Relaxed structures: P-3m1 PtSe2(0001) on Pnnm Bi2O2S(110)

4 cells of PtSe2(0001) on 1 of Bi2O2S(110), with [11-20] along [001]; the film is strained by +2.8% and −3.0% in the plane and +0.5% along its normal. The learned potential PET-MAD placed the film on the substrate, for up to three pairs of terminations. DFT then relaxed up to 6 Å on each side of the interface, with the rest of the substrate held and the rest of the film rigid, and the same atoms of each slab alone.

The strained slab of P-3m1 PtSe2(0001) alone (12 Pt and 24 Se atoms), relaxed in r2SCAN+rVV10:
36
Lattice="3.8356 0 0 0 12.5341 0 0 0 26.88" pbc="T T F"
Se 0.043 2.899 6.828
Se 1.961 6.032 6.828
Se 0.044 9.165 6.828
Se 1.96 12.299 6.829
Pt 1.961 1.892 8.141
Pt 0.044 5.025 8.142
Pt 1.962 8.158 8.141
Pt 0.043 11.292 8.141
Se 0.042 0.888 9.432
Se 1.96 4.021 9.432
Se 0.043 7.154 9.433
Se 1.959 10.287 9.432
Se 0.041 3.088 12.131
Se 1.959 6.222 12.131
Se 0.041 9.355 12.131
Se 1.959 12.489 12.131
Pt 1.959 2.076 13.44
Pt 0.041 5.21 13.44
Pt 1.959 8.343 13.44
Pt 0.041 11.477 13.44
Se 0.042 1.063 14.748
Se 1.96 4.197 14.748
Se 0.042 7.33 14.748
Se 1.96 10.464 14.748
Se 1.957 0.122 17.448
Se 0.04 3.255 17.448
Se 1.957 6.389 17.448
Se 0.04 9.523 17.448
Pt 1.959 2.251 18.74
Pt 0.041 5.385 18.74
Pt 1.959 8.518 18.74
Pt 0.041 11.652 18.74
Se 0.041 1.244 20.052
Se 1.959 4.377 20.052
Se 0.041 7.511 20.052
Se 1.959 10.644 20.052
